Relaxed crystal structures

CaPtTe (F-43m), relaxed in r2SCAN+rVV10:
{"group": "F-43m", "cell": {"a": 6.603}, "sites": [["Ca", "4b", 0.5, 0.5, 0.5], ["Pt", "4c", 0.25, 0.25, 0.25], ["Te", "4a", 0, 0, 0]]}

ScMg3Pd4BiTe3 (P-43m), relaxed in r2SCAN+rVV10:
{"group": "P-43m", "cell": {"a": 6.371}, "sites": [["Mg", "3d", 0.5, 0, 0], ["Sc", "1b", 0.5, 0.5, 0.5], ["Pd", "4e", 0.2569, 0.2569, 0.2569], ["Te", "3c", 0, 0.5, 0.5], ["Bi", "1a", 0, 0, 0]]}

Hg4PoTe3 (P-43m), relaxed in r2SCAN+rVV10:
{"group": "P-43m", "cell": {"a": 6.576}, "sites": [["Hg", "4e", 0.2541, 0.2541, 0.2541], ["Po", "1a", 0, 0, 0], ["Te", "3c", 0, 0.5, 0.5]]}

Hg4PoTe3 (Cm), relaxed in r2SCAN+rVV10:
{"group": "Cm", "cell": {"a": 9.102, "b": 9.108, "c": 6.627, "beta": 90.72}, "sites": [["Hg", "2a", 0, 0, 0], ["Hg", "2a", 0.4789, 0, 0.2895], ["Hg", "4b", 0.2372, 0.2517, 0.6382], ["Po", "2a", 0.7019, 0, 0.9082], ["Te", "4b", 0.4869, 0.2877, 0.3828], ["Te", "2a", 0.2847, 0, 0.8901]]}

Hg4PoTe3 (P3121), relaxed in r2SCAN+rVV10:
{"group": "P3_121", "cell": {"a": 9.178, "c": 10.335}, "sites": [["Hg", "3a", 0.83, 0, "1/3"], ["Hg", "3a", 0.333, 0, "1/3"], ["Hg", "6c", 0.3324, 0.5018, 0.3343], ["Po", "3b", 0.2754, 0, "5/6"], ["Te", "3b", 0.7633, 0, "5/6"], ["Te", "6c", 0.264, 0.5008, 0.8316]]}

Hg4PoTe3 (I-42m), relaxed in r2SCAN+rVV10:
{"group": "I-42m", "cell": {"a": 6.575, "c": 13.15}, "sites": [["Po", "2a", 0, 0, 0], ["Te", "2b", 0, 0, 0.5], ["Te", "4d", 0, 0.5, 0.25], ["Hg", "8i", 0.255, 0.255, 0.1271]]}
